Relaxed structures from a DFT study of F on Se's site in free-standing monolayer GaSe

They can include metastable forms and reference structures, such as a clean host or a free molecule. Learned potentials proposed many of the starting structures, and made any amorphous part.

A slab (FGa72Se71, charge -1), relaxed in r2SCAN+rVV10:
144
Lattice="22.5035 0 0 -11.2517 19.4886 0 0 0 21" pbc="T T F"
Se 0.043 2.146 8.082
Se 3.757 2.162 8.079
Se 5.624 5.413 8.135
Se 1.864 5.48 8.058
Se -0.006 8.695 8.148
Se 3.75 8.693 8.122
Se 7.507 8.652 8.139
Se 1.867 11.942 8.144
Se 5.62 11.917 8.126
Se 9.381 11.89 8.14
Se 7.488 15.146 8.128
Se 11.257 15.131 8.142
Se -9.393 18.387 8.15
Se 7.495 2.178 8.176
Se 11.264 2.174 8.192
Se 15.04 2.172 8.203
Se 18.807 2.161 8.207
Se -1.837 5.392 8.19
Se 9.39 5.405 8.166
Se 13.155 5.4 8.19
Se 16.917 5.394 8.196
Se -3.733 8.647 8.184
Se 11.27 8.64 8.163
Se 15.027 8.638 8.18
Se -5.619 11.9 8.172
Se -1.885 11.934 8.161
Se 13.142 11.884 8.158
Se -7.505 15.149 8.164
Se -3.764 15.176 8.168
Se -0.011 15.184 8.163
Se 3.745 15.179 8.155
Se -5.642 18.415 8.158
Se -1.884 18.425 8.169
Se 1.875 18.426 8.173
Se 5.631 18.415 8.167
Se 9.368 18.383 8.152
Ga -0.009 0.032 9.282
Ga 3.72 0.031 9.292
Ga 7.481 0.011 9.324
Ga 11.247 0.006 9.338
Ga 15.015 0.002 9.343
Ga 5.576 3.242 9.302
Ga 9.371 3.245 9.339
Ga 1.913 3.309 9.287
Ga 0.025 6.517 9.319
Ga 3.726 6.508 9.261
Ga 7.494 6.484 9.302
Ga 11.268 6.477 9.331
Ga 15.045 6.471 9.348
Ga -5.604 9.731 9.336
Ga 9.382 9.725 9.303
Ga 13.146 9.721 9.324
Ga -1.87 9.764 9.323
Ga 1.875 9.767 9.294
Ga 5.626 9.75 9.285
Ga -7.498 12.983 9.322
Ga -3.756 13.01 9.326
Ga -0.007 13.015 9.314
Ga 3.752 13.007 9.299
Ga 7.499 12.983 9.287
Ga 11.258 12.969 9.303
Ga 9.371 16.214 9.289
Ga 13.116 16.235 9.314
Ga -5.644 16.259 9.323
Ga -1.888 16.262 9.326
Ga 1.871 16.26 9.322
Ga 5.632 16.251 9.311
Ga -1.782 3.204 9.408
Ga 13.156 3.237 9.355
Ga 16.941 3.231 9.378
Ga -3.697 6.469 9.352
Ga 7.517 19.483 9.35
Ga 3.653 0.068 11.725
Ga 5.453 3.245 11.736
Ga 1.459 3.41 11.698
Ga 3.735 6.53 11.693
Ga 7.486 6.477 11.732
Ga 9.379 9.718 11.734
Ga 1.882 9.785 11.726
Ga 5.625 9.752 11.715
Ga -0.008 13.022 11.746
Ga 3.754 13.013 11.73
Ga 7.488 12.962 11.717
Ga 11.257 12.956 11.733
Ga 9.339 16.147 11.716
Ga 13.1 16.23 11.747
Ga 5.633 16.255 11.744
Ga 11.138 19.31 11.719
Ga 7.452 0.023 11.755
Ga 11.238 0.009 11.769
Ga 15.02 0.005 11.774
Ga 18.79 0.031 11.785
Ga -1.118 3.212 11.789
Ga 9.336 3.244 11.77
Ga 13.171 3.233 11.787
Ga 17.053 3.208 11.809
Ga -3.667 6.447 11.783
Ga 11.266 6.473 11.762
Ga 15.058 6.462 11.78
Ga 0.021 6.572 11.765
Ga -5.599 9.73 11.767
Ga 13.148 9.716 11.755
Ga -1.875 9.78 11.753
Ga -3.764 13.023 11.757
Ga 15.002 12.986 11.754
Ga -5.664 16.281 11.754
Ga -1.897 16.271 11.758
Ga 1.868 16.263 11.753
F -0.494 1.388 12.671
Se 3.479 2.235 12.825
Se 7.404 2.191 12.889
Se 11.242 2.174 12.921
Se 15.073 2.164 12.927
Se 18.995 2.185 12.863
Se -1.778 5.404 12.924
Se 5.589 5.423 12.871
Se 9.366 5.416 12.913
Se 13.15 5.406 12.929
Se 16.938 5.396 12.942
Se 1.906 5.523 12.904
Se 11.257 8.647 12.906
Se 15.025 8.644 12.921
Se -3.719 8.656 12.916
Se 0.012 8.743 12.909
Se 3.759 8.696 12.87
Se 7.491 8.652 12.882
Se -5.624 11.912 12.914
Se 1.878 11.948 12.892
Se 5.619 11.905 12.886
Se 9.369 11.885 12.883
Se 13.131 11.886 12.906
Se -1.885 11.951 12.911
Se 7.473 15.098 12.894
Se 11.237 15.111 12.89
Se -7.521 15.157 12.907
Se -3.781 15.195 12.911
Se -0.014 15.186 12.908
Se 3.749 15.173 12.895
Se 9.319 18.247 12.914
Se -9.428 18.401 12.901
Se -1.911 18.433 12.918
Se 1.868 18.419 12.922
Se 5.639 18.406 12.919
Se -5.703 18.458 12.891

A slab (FGa72Se71, charge -2, net moment 1 μB), relaxed in r2SCAN+rVV10:
144
Lattice="22.5035 0 0 -11.2517 19.4886 0 0 0 21" pbc="T T F"
Se 18.727 2.124 7.829
Se -1.867 5.483 7.802
Se 1.863 5.471 7.796
Se -0.047 2.162 7.883
Se 13.131 5.408 7.947
Se 16.891 5.408 7.917
Se -3.761 8.7 7.91
Se -0.004 8.703 7.901
Se 3.75 8.662 7.931
Se 7.496 8.65 7.946
Se 15.003 8.664 7.934
Se -5.639 11.946 7.942
Se -1.884 11.949 7.929
Se 1.877 11.936 7.926
Se 5.624 11.905 7.943
Se -0.004 15.182 7.95
Se 7.502 15.153 7.941
Se 1.877 18.417 7.948
Se 5.636 18.399 7.94
Se 3.724 2.168 7.956
Se 7.484 2.172 7.989
Se 11.254 2.171 7.964
Se 15.013 2.168 7.952
Se 5.614 5.392 7.956
Se 9.372 5.406 7.959
Se 11.251 8.655 7.951
Se 9.378 11.906 7.957
Se 13.128 11.915 7.957
Se -7.523 15.201 7.984
Se -3.767 15.192 7.965
Se 3.756 15.169 7.951
Se 11.263 15.163 7.965
Se -5.656 18.435 7.997
Se -1.884 18.425 7.968
Se 9.42 18.415 8.051
Se -9.436 18.472 8.115
Ga -3.704 6.499 9.038
Ga 0.006 6.49 9.029
Ga 7.484 0.011 9.143
Ga 11.256 0.006 9.118
Ga 15.023 0 9.102
Ga 18.76 0.029 9.107
Ga 9.369 3.241 9.13
Ga 13.148 3.24 9.113
Ga 16.951 3.223 9.074
Ga 1.804 3.314 9.126
Ga 20.57 3.31 9.073
Ga 3.687 6.462 9.066
Ga 7.475 6.477 9.109
Ga 11.254 6.484 9.108
Ga 15.029 6.484 9.085
Ga 5.611 9.732 9.098
Ga 9.367 9.734 9.105
Ga 13.132 9.741 9.102
Ga -5.624 9.765 9.083
Ga -1.873 9.764 9.068
Ga 1.869 9.755 9.071
Ga -7.51 13.025 9.115
Ga -3.756 13.019 9.102
Ga 0.001 13.008 9.092
Ga 3.751 13 9.098
Ga 7.493 12.994 9.104
Ga 11.252 13.003 9.117
Ga 9.375 16.231 9.129
Ga -5.642 16.278 9.143
Ga -1.88 16.261 9.117
Ga 1.881 16.255 9.106
Ga 5.64 16.252 9.11
Ga 3.728 0.062 9.204
Ga 5.565 3.229 9.154
Ga 13.101 16.277 9.173
Ga -0.033 0.178 9.297
Ga 11.272 0.006 11.549
Ga 15.047 0.007 11.533
Ga 18.831 0.033 11.542
Ga 1.248 3.016 11.509
Ga 13.197 3.238 11.543
Ga 17.093 3.216 11.508
Ga -1.388 3.304 11.492
Ga 3.642 6.386 11.503
Ga -3.694 6.49 11.472
Ga 0.013 6.485 11.48
Ga 7.463 6.464 11.538
Ga 11.257 6.477 11.539
Ga 15.044 6.472 11.515
Ga 1.873 9.746 11.501
Ga 5.593 9.702 11.528
Ga 9.364 9.723 11.536
Ga 13.138 9.729 11.532
Ga -5.616 9.757 11.513
Ga -1.87 9.754 11.498
Ga -7.501 13.009 11.546
Ga -3.748 13.008 11.533
Ga 0.006 13.001 11.524
Ga 3.753 12.996 11.529
Ga 7.481 12.97 11.535
Ga 11.253 12.988 11.549
Ga 9.364 16.202 11.549
Ga -1.87 16.256 11.549
Ga 1.889 16.255 11.538
Ga 5.651 16.259 11.544
Ga 7.496 0.011 11.576
Ga 3.736 0.074 11.636
Ga 5.505 3.196 11.592
Ga 9.379 3.232 11.56
Ga -5.631 16.272 11.575
Ga 13.112 16.258 11.598
Ga 0.044 0.175 11.784
Se 19.02 2.206 12.627
Se 1.787 5.305 12.636
Se 16.935 5.405 12.64
Se 3.713 8.607 12.647
Se -3.748 8.676 12.645
Se 0.002 8.678 12.639
Se 3.646 2.198 12.749
Se 7.497 2.177 12.711
Se 11.298 2.171 12.701
Se 15.116 2.181 12.658
Se 5.579 5.408 12.68
Se 9.372 5.412 12.697
Se 13.155 5.413 12.687
Se -1.862 5.478 12.667
Se 7.486 8.642 12.688
Se 15.023 8.648 12.672
Se 11.255 8.65 12.688
Se -5.622 11.917 12.687
Se -1.871 11.919 12.675
Se 1.878 11.914 12.677
Se 5.606 11.875 12.685
Se 9.368 11.888 12.688
Se 13.134 11.892 12.693
Se 7.481 15.112 12.709
Se 11.242 15.124 12.731
Se -7.496 15.153 12.727
Se -3.741 15.163 12.705
Se 0.012 15.165 12.69
Se 3.762 15.164 12.687
Se 9.354 18.313 12.692
Se -5.609 18.413 12.746
Se -1.854 18.415 12.712
Se 1.904 18.418 12.696
Se 5.661 18.426 12.69
Se -9.347 18.385 12.778
F -0.301 1.256 13.204

A slab (FGa72Se71, charge -2, net moment 1 μB), relaxed in r2SCAN+rVV10:
144
Lattice="22.5035 0 0 -11.2517 19.4886 0 0 0 21" pbc="T T F"
Se -0.003 2.172 7.994
Se -1.87 5.429 8.146
Se -3.75 8.666 8.141
Se 0 8.669 8.14
Se 3.748 8.666 8.139
Se 9.374 11.905 8.148
Se 13.129 11.905 8.149
Se 11.251 15.161 8.135
Se -9.345 18.391 8.062
Se 9.342 18.391 8.06
Se 3.715 2.164 8.184
Se 7.481 2.165 8.187
Se 11.25 2.163 8.176
Se 15.019 2.166 8.186
Se 18.784 2.163 8.18
Se 1.87 5.428 8.151
Se 5.62 5.397 8.156
Se 9.374 5.404 8.167
Se 13.128 5.404 8.167
Se 16.882 5.397 8.157
Se 7.496 8.652 8.16
Se 11.251 8.653 8.16
Se 15.006 8.652 8.159
Se -5.626 11.909 8.153
Se -1.875 11.912 8.154
Se 1.874 11.912 8.155
Se 5.625 11.909 8.153
Se -7.5 15.154 8.15
Se -3.748 15.158 8.155
Se -0.001 15.162 8.162
Se 3.747 15.158 8.154
Se 7.499 15.154 8.151
Se -5.629 18.41 8.161
Se -1.878 18.409 8.169
Se 1.876 18.409 8.169
Se 5.627 18.41 8.161
Ga -0.003 0.006 9.251
Ga 5.571 3.236 9.341
Ga 9.362 3.238 9.332
Ga 13.138 3.238 9.332
Ga 16.93 3.235 9.341
Ga -3.733 6.489 9.311
Ga -0.002 6.497 9.334
Ga 3.734 6.491 9.312
Ga 7.481 6.479 9.317
Ga 11.251 6.486 9.321
Ga 15.021 6.48 9.317
Ga -5.611 9.74 9.31
Ga -1.869 9.733 9.309
Ga 1.868 9.733 9.309
Ga 5.61 9.74 9.31
Ga 9.37 9.743 9.31
Ga 13.132 9.742 9.31
Ga -7.5 12.999 9.31
Ga -3.75 12.992 9.311
Ga -0.001 12.99 9.313
Ga 3.749 12.992 9.311
Ga 7.5 12.999 9.31
Ga 11.251 13.008 9.298
Ga -5.632 16.247 9.31
Ga -1.88 16.241 9.319
Ga 1.879 16.241 9.319
Ga 5.63 16.247 9.31
Ga -9.382 16.284 9.29
Ga 9.381 16.285 9.289
Ga -7.544 19.484 9.325
Ga -3.768 19.482 9.33
Ga -0.001 19.483 9.329
Ga 3.766 19.482 9.33
Ga 7.542 19.485 9.323
Ga -1.776 3.232 9.355
Ga 1.768 3.229 9.353
Ga 0.003 0.552 11.624
Ga -3.694 6.45 11.737
Ga 3.696 6.454 11.738
Ga 7.477 6.478 11.748
Ga 15.025 6.479 11.748
Ga -5.606 9.735 11.741
Ga -1.861 9.715 11.743
Ga 1.86 9.714 11.743
Ga 5.605 9.736 11.741
Ga 9.37 9.747 11.741
Ga 13.133 9.747 11.741
Ga -7.505 13.013 11.739
Ga -3.748 12.985 11.743
Ga -0.001 12.983 11.744
Ga 3.748 12.986 11.743
Ga 7.506 13.015 11.74
Ga 11.251 13.019 11.728
Ga -5.636 16.242 11.742
Ga 5.635 16.242 11.742
Ga -9.407 16.341 11.725
Ga 9.408 16.345 11.725
Ga -1.556 2.803 11.808
Ga 1.557 2.806 11.804
Ga 5.54 3.236 11.774
Ga 9.357 3.236 11.763
Ga 13.144 3.236 11.763
Ga 16.962 3.235 11.774
Ga -0.001 6.405 11.768
Ga 11.251 6.487 11.751
Ga -1.881 16.238 11.751
Ga 1.881 16.238 11.752
Ga -7.558 19.472 11.767
Ga -3.775 19.481 11.76
Ga 0 19.481 11.76
Ga 3.774 19.482 11.76
Ga 7.557 19.474 11.765
Se -1.891 5.318 12.824
Se 1.892 5.32 12.822
Se 9.476 18.486 12.849
Se 3.699 2.13 12.941
Se 18.8 2.129 12.943
Se 7.473 2.162 12.908
Se 11.25 2.16 12.915
Se 15.027 2.163 12.908
Se 5.61 5.414 12.907
Se 9.371 5.412 12.908
Se 13.131 5.412 12.908
Se 16.893 5.414 12.906
Se -3.744 8.647 12.892
Se 0 8.633 12.896
Se 3.744 8.65 12.893
Se 7.495 8.659 12.892
Se 11.251 8.662 12.896
Se 15.007 8.659 12.893
Se -5.631 11.91 12.893
Se -1.875 11.899 12.894
Se 1.874 11.898 12.894
Se 5.631 11.912 12.893
Se 9.381 11.916 12.89
Se 13.122 11.916 12.889
Se -3.755 15.149 12.901
Se 3.754 15.149 12.901
Se -7.528 15.18 12.877
Se 0 15.153 12.902
Se 7.529 15.183 12.876
Se 11.251 15.177 12.868
Se -5.637 18.39 12.906
Se -1.88 18.401 12.912
Se 1.88 18.401 12.912
Se 5.638 18.39 12.905
Se -9.474 18.48 12.852
F 0.002 3.211 13.006

A slab (FGa72Se71, charge +1), relaxed in HSE06:
144
Lattice="22.6561 0 0 -11.328 19.6207 0 0 0 21" pbc="T T F"
Se 0.007 2.176 8.041
Se 3.809 2.163 8.11
Se 18.841 2.174 8.108
Se -1.902 5.487 8.108
Se 1.896 5.453 8.128
Se -9.409 18.511 8.11
Se -5.636 18.515 8.145
Se 9.441 18.523 8.128
Se 7.564 2.175 8.165
Se 11.329 2.178 8.173
Se 15.093 2.18 8.163
Se 5.668 5.45 8.173
Se 9.436 5.452 8.18
Se 13.203 5.455 8.172
Se 16.97 5.463 8.152
Se -3.781 8.73 8.163
Se 0.007 8.726 8.155
Se 3.782 8.711 8.189
Se 7.552 8.721 8.191
Se 11.321 8.725 8.185
Se 15.094 8.73 8.172
Se -5.662 11.991 8.173
Se -1.878 11.986 8.172
Se 1.9 11.985 8.18
Se 5.673 11.986 8.198
Se 9.44 11.991 8.191
Se 13.213 11.994 8.18
Se -3.759 15.25 8.167
Se -7.542 15.253 8.164
Se 0.015 15.252 8.176
Se 3.787 15.253 8.18
Se 7.564 15.26 8.189
Se 11.331 15.257 8.172
Se -1.87 18.522 8.167
Se 1.896 18.525 8.172
Se 5.662 18.522 8.154
Ga -1.88 3.266 9.113
Ga 0.024 -0.001 9.194
Ga 1.902 3.251 9.194
Ga 5.678 3.265 9.306
Ga 9.444 3.271 9.329
Ga 13.207 3.276 9.325
Ga 16.968 3.285 9.293
Ga 0.005 6.545 9.276
Ga 3.779 6.528 9.325
Ga 7.554 6.541 9.338
Ga 11.318 6.546 9.336
Ga 15.081 6.554 9.321
Ga 18.855 6.554 9.294
Ga -1.884 9.81 9.317
Ga 1.894 9.809 9.33
Ga 9.437 9.812 9.347
Ga 13.207 9.817 9.336
Ga 16.983 9.816 9.325
Ga -7.55 13.077 9.328
Ga -3.768 13.074 9.326
Ga 0.011 13.075 9.332
Ga 3.783 13.077 9.343
Ga 11.328 13.079 9.338
Ga -9.428 16.342 9.306
Ga -5.647 16.339 9.313
Ga -1.874 16.343 9.325
Ga 1.899 16.345 9.332
Ga 5.669 16.347 9.33
Ga 9.452 16.354 9.324
Ga -7.524 19.605 9.275
Ga -3.757 19.612 9.313
Ga 0.01 19.617 9.326
Ga 3.779 19.618 9.317
Ga 7.551 19.614 9.276
Ga 5.668 9.806 9.35
Ga 7.558 13.08 9.35
Ga 0.108 0.004 11.646
Ga 1.938 3.175 11.646
Ga 20.461 3.448 11.553
Ga 18.899 0.008 11.729
Ga 0.003 6.52 11.729
Ga -7.509 19.596 11.733
Ga 15.118 -0.002 11.773
Ga 5.67 3.262 11.766
Ga 9.439 3.27 11.786
Ga 13.205 3.278 11.782
Ga 16.945 3.3 11.756
Ga 3.754 6.485 11.785
Ga 7.546 6.538 11.795
Ga 11.315 6.545 11.793
Ga 15.074 6.558 11.778
Ga 18.831 6.566 11.756
Ga -1.879 9.799 11.774
Ga 1.89 9.795 11.786
Ga 5.66 9.794 11.808
Ga 9.435 9.814 11.804
Ga 13.206 9.82 11.793
Ga 16.98 9.816 11.782
Ga -7.552 13.082 11.785
Ga -3.766 13.071 11.783
Ga 0.012 13.07 11.789
Ga 3.784 13.076 11.8
Ga 7.564 13.093 11.808
Ga 11.328 13.087 11.795
Ga -9.43 16.35 11.765
Ga -5.645 16.338 11.769
Ga -1.873 16.342 11.782
Ga 1.903 16.346 11.789
Ga 5.679 16.357 11.786
Ga 9.477 16.397 11.785
Ga -3.756 19.611 11.769
Ga 0.013 19.617 11.783
F 0.405 1.946 12.156
Se 3.751 2.148 12.902
Se 7.543 2.169 12.928
Se 11.33 2.177 12.939
Se 15.111 2.183 12.93
Se 18.906 2.202 12.895
Se 1.815 5.309 12.883
Se -1.894 5.417 12.895
Se 5.649 5.425 12.939
Se 9.431 5.444 12.947
Se 13.208 5.452 12.942
Se 16.976 5.46 12.927
Se -3.775 8.713 12.93
Se -0.001 8.672 12.922
Se 3.755 8.669 12.941
Se 15.099 8.726 12.942
Se -5.661 11.991 12.939
Se -1.879 11.971 12.936
Se 1.894 11.972 12.947
Se 13.217 12.001 12.947
Se -7.547 15.275 12.928
Se -3.765 15.252 12.934
Se 0.014 15.253 12.94
Se 3.796 15.265 12.947
Se 7.586 15.305 12.94
Se 11.342 15.287 12.938
Se -5.649 18.522 12.919
Se -1.875 18.525 12.934
Se 1.91 18.533 12.936
Se -9.424 18.569 12.901
Se 5.706 18.556 12.921
Se 9.526 18.665 12.883
Se 7.548 8.711 12.959
Se 11.325 8.722 12.952
Se 5.67 11.987 12.955
Se 9.446 11.999 12.959

A slab (FGa72Se71, net moment 1 μB), relaxed in HSE06:
144
Lattice="22.6561 0 0 -11.328 19.6207 0 0 0 21" pbc="T T F"
Se -0.003 2.126 8.08
Se -1.884 5.459 8.136
Se 1.878 5.458 8.138
Se -0.003 8.735 8.147
Se -5.662 11.981 8.15
Se 9.433 11.973 8.148
Se 13.215 11.973 8.147
Se -7.546 15.241 8.142
Se 7.54 15.241 8.143
Se 11.325 15.243 8.131
Se -9.401 18.495 8.061
Se 9.395 18.495 8.06
Se 3.761 2.176 8.158
Se 7.534 2.183 8.187
Se 11.324 2.182 8.188
Se 15.114 2.183 8.185
Se 18.889 2.177 8.157
Se 5.656 5.44 8.171
Se 9.434 5.44 8.178
Se 13.214 5.44 8.177
Se 16.992 5.44 8.168
Se -3.776 8.718 8.152
Se 3.769 8.718 8.154
Se 7.545 8.707 8.164
Se 11.324 8.704 8.164
Se 15.103 8.707 8.162
Se -1.891 11.999 8.153
Se 1.885 11.999 8.154
Se 5.655 11.981 8.152
Se -3.777 15.264 8.156
Se -0.004 15.27 8.161
Se 3.77 15.264 8.157
Se -5.663 18.531 8.157
Se -1.891 18.538 8.168
Se 1.884 18.538 8.168
Se 5.656 18.531 8.156
Ga -1.841 3.251 9.239
Ga 1.836 3.25 9.24
Ga 11.324 19.518 9.224
Ga 5.635 3.264 9.333
Ga 9.429 3.265 9.338
Ga 13.22 3.265 9.337
Ga 17.013 3.264 9.33
Ga -3.774 6.539 9.303
Ga 3.766 6.539 9.307
Ga 7.544 6.532 9.324
Ga 11.324 6.53 9.327
Ga 15.105 6.532 9.322
Ga -0.003 6.555 9.294
Ga -1.892 9.819 9.302
Ga 1.885 9.819 9.303
Ga 5.658 9.806 9.309
Ga 9.436 9.8 9.312
Ga 13.213 9.8 9.31
Ga 16.991 9.806 9.307
Ga -3.782 13.084 9.306
Ga -0.004 13.088 9.309
Ga 3.775 13.084 9.307
Ga 7.547 13.068 9.302
Ga 11.324 13.068 9.293
Ga 15.102 13.068 9.301
Ga -5.673 16.347 9.305
Ga 5.666 16.347 9.304
Ga 9.435 16.348 9.274
Ga 13.214 16.347 9.274
Ga -1.894 16.355 9.316
Ga 1.887 16.355 9.316
Ga -7.575 19.6 9.29
Ga -3.784 19.616 9.324
Ga -0.004 19.618 9.33
Ga 3.777 19.616 9.323
Ga 7.569 19.6 9.288
Ga -0.002 0.009 11.695
Ga -1.818 3.358 11.695
Ga 1.809 3.356 11.696
Ga 11.324 13.068 11.748
Ga 9.445 16.353 11.733
Ga 13.204 16.352 11.733
Ga -7.611 19.606 11.749
Ga 7.605 19.606 11.747
Ga 5.589 3.264 11.792
Ga 9.417 3.265 11.795
Ga 13.232 3.265 11.794
Ga 17.058 3.265 11.789
Ga 7.541 6.531 11.781
Ga 11.324 6.53 11.784
Ga 15.108 6.531 11.778
Ga -3.779 6.556 11.76
Ga -0.004 6.583 11.753
Ga 3.771 6.556 11.763
Ga -5.667 9.812 11.763
Ga -1.894 9.829 11.758
Ga 1.887 9.83 11.76
Ga 5.66 9.812 11.765
Ga 9.435 9.801 11.768
Ga 13.213 9.801 11.767
Ga -3.786 13.09 11.763
Ga -0.004 13.093 11.765
Ga 3.779 13.09 11.764
Ga 7.549 13.073 11.757
Ga 15.1 13.072 11.756
Ga -5.684 16.353 11.761
Ga -1.897 16.358 11.772
Ga 1.89 16.358 11.772
Ga 5.677 16.354 11.761
Ga -3.799 19.618 11.779
Ga -0.003 19.619 11.786
Ga 3.792 19.618 11.777
F -0.002 2.934 12.382
Se 3.626 2.179 12.898
Se 7.5 2.178 12.932
Se 11.325 2.179 12.937
Se 15.15 2.179 12.931
Se 19.023 2.18 12.894
Se 5.638 5.45 12.931
Se 9.429 5.447 12.94
Se 13.22 5.447 12.939
Se 17.011 5.45 12.929
Se -1.881 5.479 12.911
Se 1.872 5.479 12.912
Se -3.775 8.729 12.915
Se -0.004 8.749 12.915
Se 3.767 8.73 12.918
Se 7.542 8.716 12.923
Se 11.325 8.714 12.925
Se 15.107 8.716 12.921
Se -5.668 11.988 12.916
Se -1.895 12.004 12.916
Se 1.887 12.005 12.917
Se 5.661 11.989 12.917
Se 9.438 11.983 12.911
Se 13.211 11.983 12.91
Se -7.565 15.25 12.901
Se -3.79 15.269 12.917
Se -0.004 15.27 12.921
Se 3.783 15.27 12.917
Se 7.559 15.251 12.9
Se 11.324 15.251 12.884
Se -9.471 18.509 12.901
Se -5.703 18.54 12.909
Se -1.902 18.535 12.932
Se 1.896 18.535 12.931
Se 5.697 18.542 12.908
Se 9.466 18.512 12.9

A slab (FGa72Se71, net moment 1 μB), relaxed in HSE06:
144
Lattice="22.6561 0 0 -11.328 19.6207 0 0 0 21" pbc="T T F"
Se -0.048 2.208 8.08
Se 3.779 2.17 8.139
Se 15.082 2.182 8.143
Se 18.828 2.16 8.06
Se -1.897 5.505 8.059
Se 13.2 5.456 8.149
Se 16.978 5.458 8.13
Se -3.789 8.739 8.142
Se 15.09 8.732 8.149
Se -9.43 18.533 8.138
Se -5.653 18.524 8.149
Se 7.548 2.178 8.155
Se 11.317 2.18 8.152
Se 1.88 5.442 8.156
Se 5.654 5.452 8.169
Se 9.427 5.454 8.164
Se 0.002 8.725 8.155
Se 3.772 8.707 8.185
Se 7.543 8.724 8.178
Se 11.314 8.729 8.166
Se -5.669 12.001 8.151
Se -1.884 11.992 8.156
Se 1.894 11.988 8.168
Se 5.666 11.99 8.188
Se 9.433 11.997 8.179
Se 13.206 12 8.164
Se -7.552 15.265 8.155
Se -3.769 15.257 8.156
Se 0.007 15.257 8.162
Se 3.782 15.257 8.169
Se 7.561 15.271 8.187
Se 11.322 15.269 8.171
Se -1.882 18.527 8.156
Se 1.889 18.527 8.158
Se 5.662 18.527 8.157
Se 9.442 18.542 8.156
Ga 0.006 0.052 9.238
Ga 1.845 3.239 9.239
Ga 20.676 3.323 9.225
Ga 11.332 0.001 9.309
Ga 15.103 0.007 9.305
Ga 18.873 0.026 9.289
Ga 5.66 3.266 9.306
Ga 9.435 3.27 9.31
Ga 13.204 3.275 9.302
Ga 16.989 3.27 9.273
Ga -3.777 6.544 9.272
Ga -0.027 6.534 9.288
Ga 3.759 6.522 9.33
Ga 7.543 6.541 9.324
Ga 11.319 6.545 9.312
Ga 15.094 6.546 9.293
Ga -1.894 9.808 9.303
Ga 1.881 9.809 9.323
Ga 5.656 9.806 9.338
Ga 9.431 9.815 9.328
Ga 13.208 9.816 9.312
Ga 16.982 9.819 9.302
Ga -7.555 13.085 9.31
Ga -3.775 13.077 9.308
Ga 0.003 13.077 9.316
Ga 3.773 13.082 9.33
Ga 7.552 13.09 9.339
Ga 11.323 13.088 9.325
Ga -5.657 16.346 9.305
Ga -1.882 16.347 9.31
Ga -9.439 16.357 9.307
Ga 1.893 16.35 9.317
Ga 5.662 16.357 9.324
Ga 9.448 16.375 9.331
Ga -7.541 19.614 9.296
Ga -3.769 19.618 9.305
Ga 0.11 0.019 11.694
Ga 18.896 0.054 11.748
Ga 1.923 3.165 11.695
Ga -1.876 3.265 11.696
Ga 17 3.275 11.732
Ga -0.039 6.499 11.747
Ga 15.095 6.546 11.749
Ga 18.879 6.532 11.732
Ga 11.339 0.001 11.765
Ga 15.114 0.013 11.761
Ga 5.676 3.261 11.763
Ga 9.442 3.269 11.766
Ga 13.21 3.274 11.758
Ga 3.737 6.483 11.789
Ga 7.541 6.538 11.78
Ga 11.32 6.544 11.769
Ga -1.894 9.795 11.76
Ga 1.876 9.796 11.777
Ga 5.65 9.796 11.795
Ga 9.432 9.815 11.785
Ga 13.209 9.816 11.769
Ga 16.985 9.814 11.757
Ga -7.55 13.08 11.766
Ga -3.771 13.07 11.765
Ga 0.003 13.072 11.773
Ga 3.774 13.082 11.786
Ga 7.557 13.1 11.795
Ga 11.324 13.091 11.781
Ga -9.426 16.344 11.764
Ga -5.649 16.34 11.761
Ga -1.878 16.345 11.767
Ga 1.897 16.352 11.773
Ga 5.671 16.369 11.779
Ga 9.47 16.413 11.79
Ga -7.518 19.601 11.755
Ga -3.759 19.614 11.761
F 0.654 1.802 12.38
Se 3.793 2.157 12.913
Se 7.557 2.172 12.917
Se 11.327 2.181 12.918
Se 15.101 2.194 12.901
Se 18.879 2.213 12.9
Se 1.816 5.327 12.897
Se -1.917 5.436 12.9
Se 5.652 5.432 12.93
Se 9.433 5.447 12.923
Se 13.211 5.455 12.911
Se 16.986 5.454 12.884
Se -3.789 8.717 12.9
Se -0.009 8.685 12.906
Se 3.75 8.679 12.931
Se 7.546 8.716 12.94
Se 11.323 8.723 12.926
Se 15.098 8.722 12.911
Se -5.665 11.991 12.918
Se -1.885 11.976 12.917
Se 1.886 11.979 12.932
Se 5.663 11.991 12.938
Se 9.441 11.998 12.941
Se 13.216 11.998 12.924
Se -7.542 15.26 12.918
Se -3.766 15.252 12.917
Se 0.008 15.256 12.922
Se 3.785 15.268 12.933
Se 7.575 15.303 12.932
Se 11.338 15.28 12.931
Se -9.411 18.527 12.912
Se -5.642 18.518 12.916
Se -1.875 18.527 12.918
Se 1.902 18.536 12.918
Se 5.691 18.557 12.908
Se 9.512 18.655 12.898
